Relaxed point defects in AgCuInGaTe4 (I-4)

Each is one defect in a periodic cell, named by the atoms that it adds and removes. Nearby atoms may have rearranged, and its site needn't be the most stable one. Unless it was free, the lattice is the bulk crystal's, which may come from another functional.

In in place of one Te atom (Ag6Cu6Ga6In7Te23, charge -3), relaxed in r2SCAN:
48
Lattice="3.1458 -9.4375 -6.1638 3.1458 9.4375 -6.1638 9.4375 -3.1458 6.1638" pbc="T T T"
Cu 6.262 -3.161 -9.275
In 9.119 0.218 -8.948
Te 11.097 -1.648 -7.869
Te 4.814 4.686 -7.751
Te 7.688 -4.694 -7.724
Te 4.881 -1.633 -7.703
In 7.56 2.169 -7.704
Ga 6.467 0.21 -6.341
Ga 6.33 -6.35 -6.165
Ag 9.471 -3.14 -6.198
Ga 12.523 -0.186 -6.216
Ag 3.218 3.079 -6.122
Ga 6.279 6.192 -6.129
Ag 3.223 9.315 -6.099
Te 4.674 -4.821 -4.754
Te 7.876 -7.799 -4.646
Te 10.961 -4.892 -4.605
Te 7.866 -1.462 -4.645
Te 14.286 -1.426 -4.627
Te 4.63 1.301 -4.557
Te 10.98 1.336 -4.625
Te 7.941 4.749 -4.615
Te 4.755 7.624 -4.573
Cu 3.025 -6.064 -3.264
Cu 9.391 -6.35 -3.161
In 6.316 -3.198 -3.104
In 12.666 -3.169 -3.096
Cu 9.419 -0.082 -3.125
In 6.225 3.076 -3.105
Cu 9.392 6.252 -3.144
Cu 3.079 -0.081 -3.049
In 12.444 3.16 -3.01
Te 10.775 -7.907 -1.6
Te 10.908 -1.523 -1.578
Te 8.03 1.488 -1.577
Te 8.061 -4.824 -1.549
Te 4.543 -1.618 -1.545
Te 1.694 1.493 -1.537
Te 10.751 4.837 -1.454
Ag 12.471 -6.297 -0.138
Ga 9.503 -3.182 -0.06
Ag 6.396 -6.376 0.004
Ag 6.283 -0.051 -0.037
Ga 9.401 3.119 0.007
Te 7.826 -1.813 1.497
Te 11.042 1.684 1.528
Te 11.021 -4.63 1.554
In 9.405 -0.048 3.058

In in place of one Te atom (Ag6Cu6Ga6In7Te23, charge -2, atomic moments summing to 0.5 μB), relaxed in r2SCAN:
48
Lattice="3.1458 -9.4375 -6.1638 3.1458 9.4375 -6.1638 9.4375 -3.1458 6.1638" pbc="T T T"
Cu 6.25 -3.171 -9.272
In 9.139 0.164 -9.011
Te 11.128 -1.648 -7.809
Te 7.686 -4.701 -7.727
Te 4.882 -1.638 -7.704
In 7.641 2.148 -7.668
Te 4.804 4.662 -7.74
Ga 6.437 0.199 -6.333
Ga 6.347 -6.36 -6.168
Ag 9.45 -3.149 -6.191
Ga 12.54 -0.127 -6.224
Ag 3.189 3.069 -6.115
Ga 6.256 6.221 -6.148
Ag 3.163 9.332 -6.121
Te 4.705 -4.844 -4.722
Te 7.863 -1.457 -4.656
Te 10.932 1.342 -4.669
Te 7.895 -7.806 -4.647
Te 10.96 -4.909 -4.637
Te 14.241 -1.43 -4.621
Te 4.615 1.295 -4.559
Te 7.876 4.822 -4.571
Te 4.709 7.625 -4.598
Cu 3.031 -6.064 -3.259
Cu 9.416 -6.362 -3.161
In 6.318 -3.175 -3.099
In 12.632 -3.205 -3.094
Cu 9.425 -0.098 -3.133
In 6.208 3.06 -3.099
In 12.483 3.108 -3.089
Cu 9.428 6.264 -3.101
Cu 3.073 -0.072 -3.033
Te 10.804 -7.886 -1.582
Te 8.091 -4.795 -1.577
Te 10.898 -1.542 -1.577
Te 8.03 1.474 -1.602
Te 4.54 -1.615 -1.545
Te 1.687 1.491 -1.521
Te 10.802 4.751 -1.524
Ag 12.517 -6.304 -0.093
Ga 9.485 -3.165 -0.037
Ag 6.293 -0.049 -0.048
Ga 9.401 3.092 -0.017
Ag 6.405 -6.195 0.065
Te 7.819 -1.796 1.51
Te 11.034 1.68 1.528
Te 11.026 -4.624 1.554
In 9.416 -0.049 3.067

In in place of one Ag atom (Ag5Cu6Ga6In7Te24, charge +2), loosely relaxed in r2SCAN:
48
Lattice="3.1458 -9.4375 -6.1638 3.1458 9.4375 -6.1638 9.4375 -3.1458 6.1638" pbc="T T T"
Cu 6.267 -3.152 -9.251
Te 7.687 -4.682 -7.726
Te 4.9 -1.634 -7.697
Te 11.154 -1.637 -7.727
Te 7.688 1.629 -7.663
Te 4.886 4.643 -7.711
Ag 3.16 -3.152 -6.172
Ag 9.404 -3.142 -6.182
Ag 3.146 3.127 -6.165
Ga 6.312 -6.242 -6.094
Ga 6.281 -0.014 -6.126
Te 7.937 -7.707 -4.631
Te 4.656 -4.871 -4.599
Te 10.929 -4.871 -4.624
Te 7.917 -1.42 -4.612
Te 14.169 -1.418 -4.587
Te 4.655 1.408 -4.602
Te 10.966 1.39 -4.613
Te 7.902 4.883 -4.604
Te 4.702 7.69 -4.596
Cu 3.171 -6.313 -3.076
Cu 9.421 -6.283 -3.085
In 6.309 -3.147 -3.076
Cu 3.133 -0.031 -3.09
Cu 9.44 -0.021 -3.088
In 6.285 3.128 -3.078
In 6.317 -9.35 -3.026
In 12.534 -3.23 -3.007
Te 4.576 -1.506 -1.558
Te 8.062 1.536 -1.566
Te 1.745 1.557 -1.572
Te 10.836 4.728 -1.579
Te 10.845 -7.793 -1.548
Te 8.024 -4.772 -1.543
Te 10.855 -1.523 -1.546
Ga 9.398 -9.412 -0.064
Ga 3.205 -3.169 -0.07
Ag 6.304 -6.281 0.011
Ga 9.437 -3.148 -0.018
Ag 6.319 0.017 -0.031
Ga 9.4 3.11 0.072
Te 11.073 -4.55 1.518
Te 7.807 -1.742 1.516
Te 11.067 1.712 1.55
In 9.518 -6.333 3.012
In 9.356 0.027 3.032
Cu 6.289 -3.12 3.059
In 9.432 -3.149 6.154

In in place of one Cu atom (Ag6Cu5Ga6In7Te24, charge +2), loosely relaxed in r2SCAN:
48
Lattice="3.1458 -9.4375 -6.1638 3.1458 9.4375 -6.1638 9.4375 -3.1458 6.1638" pbc="T T T"
Cu 6.3 -3.176 -9.247
Te 7.719 -4.681 -7.723
Te 4.901 -1.629 -7.734
Te 11.165 -1.636 -7.712
Te 7.822 1.52 -7.593
Te 4.757 4.775 -7.589
Ga 6.351 -6.357 -6.23
Ag 9.425 -3.155 -6.177
Ga 6.217 -0.055 -6.089
Te 4.784 -4.748 -4.734
Te 14.083 -1.557 -4.747
Te 7.942 -7.697 -4.627
Te 10.948 -4.889 -4.647
Te 7.924 -1.421 -4.621
Te 4.662 1.419 -4.592
Te 10.95 1.395 -4.605
Te 7.938 4.877 -4.586
Te 4.672 7.685 -4.601
In 6.364 -9.484 -3.161
In 3.131 -6.294 -3.101
Cu 9.452 -6.285 -3.101
Cu 3.132 0.003 -3.087
Cu 9.414 -0.006 -3.085
In 6.314 3.133 -3.065
In 12.491 -3.225 -3.005
In 6.359 -3.082 -2.98
Te 10.854 -7.81 -1.573
Te 1.724 1.523 -1.567
Te 8.062 -4.779 -1.547
Te 4.55 -1.496 -1.54
Te 10.826 -1.516 -1.545
Te 8.039 1.518 -1.547
Te 10.832 4.768 -1.536
Ga 9.378 -9.368 -0.07
Ag 12.523 -6.231 -0.062
Ag 0.072 -0.067 -0.058
Ag 6.35 -6.229 0.041
Ga 9.425 -3.13 0.015
Ag 6.314 0.002 -0.01
Ga 9.439 3.129 0.005
Ga 3.228 -3.097 0.068
Ag 12.52 -0.06 0.05
Te 11.064 -4.542 1.539
Te 7.805 -1.734 1.549
Te 11.056 1.735 1.557
In 9.37 -6.219 3.011
Cu 6.306 -3.136 3.093
In 9.43 -0.004 3.059

One Cu vacancy (Ag12Cu11Ga12In12Te48, charge -1), relaxed in r2SCAN:
95
Lattice="-9.4375 -9.4375 -6.1638 9.4375 -9.4375 -6.1638 6.2917 -6.2917 12.3276" pbc="T T T"
Ag -0.053 -18.8 -12.271
Te -1.51 -17.047 -10.701
Te 1.312 -17.239 -7.787
Te -1.315 -14.217 -7.79
Te 4.863 -14.195 -7.703
Ga 0.054 -18.868 -6.184
Ag 3.08 -15.783 -6.223
Ag -3.078 -15.676 -6.229
Ga -6.295 -12.568 -6.157
Ga -0.055 -12.589 -6.191
Ga 6.276 -12.582 -6.162
Ag 3.142 -9.442 -6.161
Te 1.62 -20.304 -4.598
Te 4.655 -17.457 -4.624
Te -4.664 -14.004 -4.635
Te 1.601 -13.992 -4.639
Te 7.9 -13.998 -4.61
Te -1.624 -11.157 -4.608
Te 4.673 -11.171 -4.604
Te -4.676 -7.703 -4.622
Te 1.62 -7.699 -4.612
Cu 3.157 -18.887 -3.075
In 0.009 -15.735 -3.105
In 6.285 -15.741 -3.081
Cu -3.148 -12.588 -3.091
Cu 3.137 -12.6 -3.099
Cu 9.438 -12.578 -3.091
In -0.005 -9.432 -3.08
In 6.333 -9.417 -3.131
Cu -3.164 -6.281 -3.079
Cu 3.159 -6.293 -3.083
In -6.321 -9.4 -3.037
Te 1.737 -17.35 -1.553
Te -1.727 -14.11 -1.554
Te -4.557 -11.06 -1.553
Te 1.743 -11.055 -1.561
Te 4.55 -20.409 -1.52
Te 8.014 -17.362 -1.538
Te 4.544 -14.12 -1.55
Te 8.028 -11.062 -1.538
Te -1.747 -7.811 -1.544
Te 4.575 -7.819 -1.548
Te 1.744 -4.764 -1.544
Ag -0.002 -18.87 -0.003
Ga -3.139 -15.726 0.002
Ga 3.148 -15.744 0.012
Ga 9.435 -15.735 -0.002
Ag 0.009 -12.576 -0.005
Ag 6.287 -12.591 -0.017
Ga -3.158 -9.438 0.004
Ga 3.157 -9.43 -0.016
Ag -0.004 -6.287 -0.001
Ag 6.342 -18.937 0.058
Te 4.759 -17.162 1.549
Te 7.812 -14.319 1.542
Te 4.771 -10.849 1.536
Te 1.529 -8.028 1.541
Te 7.83 -8.029 1.523
Te 1.526 -1.719 1.544
Te 7.794 -20.7 1.623
Te -1.527 -17.14 1.554
Te 11.048 -17.145 1.556
Te 1.529 -14.316 1.555
Te -1.533 -10.852 1.551
In 9.39 -18.905 3.04
In 3.164 -18.909 3.136
Cu -0.015 -15.713 3.091
Cu 6.287 -15.739 3.072
Cu 12.585 -15.735 3.082
In -3.152 -12.58 3.108
In 3.154 -12.574 3.076
In 9.44 -12.596 3.084
Cu -0.002 -9.436 3.079
Cu 6.303 -9.433 3.063
In 3.157 -6.29 3.07
Te 1.404 -17.248 4.61
Te 7.702 -17.248 4.623
Te -1.408 -14.185 4.638
Te 4.887 -14.2 4.61
Te 11.166 -14.21 4.614
Te 1.424 -10.958 4.607
Te 7.703 -10.962 4.61
Te 4.895 -7.909 4.611
Te 1.409 -4.677 4.604
Ag 3.14 -15.715 6.158
Ga 6.289 -12.576 6.166
Ga 12.59 -12.631 6.194
Ga -0.014 -12.528 6.188
Ag 3.152 -9.426 6.163
Ag 3.144 -3.151 6.162
Te 4.67 -11.164 7.722
Te 10.959 -11.16 7.702
Te 4.677 -4.881 7.716
In 6.288 -9.428 9.264
Te 4.56 -7.806 10.802

One Ag vacancy (Ag11Cu12Ga12In12Te48, charge -1), relaxed in r2SCAN:
95
Lattice="-9.4375 -9.4375 -6.1638 9.4375 -9.4375 -6.1638 6.2917 -6.2917 12.3276" pbc="T T T"
Te -1.435 -17.248 -10.916
Cu -0.044 -15.791 -9.315
Te 1.416 -17.26 -7.736
Te -1.401 -14.224 -7.745
Te 4.892 -14.194 -7.712
Ga 0.008 -18.88 -6.191
Ag -3.135 -15.728 -6.174
Ag 3.147 -15.74 -6.188
Ga 0 -12.603 -6.185
Ga 6.317 -12.546 -6.203
Ag 3.161 -9.447 -6.169
Te 1.622 -20.281 -4.62
Te 4.673 -17.46 -4.613
Te -4.668 -13.996 -4.621
Te 1.624 -14.006 -4.624
Te 7.905 -13.982 -4.612
Te -1.621 -11.185 -4.632
Te 4.687 -11.179 -4.611
Te -4.682 -7.705 -4.609
Te 1.623 -7.711 -4.617
Cu 3.15 -18.876 -3.08
In -0.002 -15.731 -3.079
In 6.301 -15.724 -3.079
Cu -3.139 -12.59 -3.083
Cu 3.153 -12.593 -3.091
Cu 9.494 -12.535 -3.146
In -6.329 -9.488 -3.138
In -0.006 -9.446 -3.088
In 6.341 -9.396 -3.139
Cu -3.148 -6.296 -3.083
Cu 3.15 -6.292 -3.085
Te -4.565 -11.059 -1.559
Te 1.737 -11.065 -1.553
Te 8.036 -11.059 -1.573
Te 4.574 -7.825 -1.564
Te 4.557 -20.41 -1.548
Te 1.737 -17.347 -1.54
Te 8.043 -17.345 -1.541
Te -1.732 -14.113 -1.533
Te 4.549 -14.114 -1.537
Te -1.738 -7.827 -1.543
Te 1.74 -4.761 -1.549
Ga 3.188 -22.045 0.04
Ag -0.006 -18.859 0.019
Ag 6.299 -18.878 -0.004
Ga 3.134 -15.725 0.023
Ga 9.467 -15.723 0.005
Ag 0.007 -12.578 0.013
Ag 6.314 -12.58 -0.019
Ga -3.155 -9.451 0.004
Ga 3.156 -9.438 -0.012
Ag -0.008 -6.283 0.001
Ga 3.111 -3.127 0.039
Te 1.446 -1.636 1.414
Te 7.825 -20.624 1.542
Te 7.831 -14.313 1.548
Te 4.771 -10.858 1.541
Te 1.535 -8.029 1.545
Te 7.826 -8.033 1.539
Te -1.529 -17.142 1.581
Te 4.767 -17.142 1.554
Te 11.082 -17.127 1.576
Te 1.506 -14.321 1.581
Te -1.538 -10.859 1.565
In 3.132 -18.874 3.092
In 9.443 -18.887 3.066
Cu -0.062 -15.674 3.15
Cu 6.3 -15.727 3.08
In -3.105 -12.627 3.142
In 3.142 -12.577 3.089
In 9.455 -12.584 3.096
Cu 0.006 -9.443 3.081
Cu 6.301 -9.445 3.076
In 3.158 -6.291 3.086
Cu 12.65 -15.783 3.152
Te 1.395 -17.259 4.621
Te 7.708 -17.263 4.61
Te 4.889 -14.195 4.621
Te 11.192 -14.201 4.621
Te 1.406 -10.969 4.629
Te 7.708 -10.962 4.624
Te 4.891 -7.917 4.622
Te 1.415 -4.655 4.597
Te -1.52 -14.288 4.755
Ga -0.025 -12.63 6.128
Ag 3.135 -15.722 6.16
Ga 6.29 -12.572 6.181
Ag 3.141 -9.435 6.177
Ga 6.294 -6.298 6.192
Ag 3.157 -3.156 6.173
Te 4.675 -11.161 7.731
Te 10.971 -11.179 7.706
Te 4.676 -4.883 7.733
In 6.246 -9.399 9.312
Te 4.667 -7.732 10.924
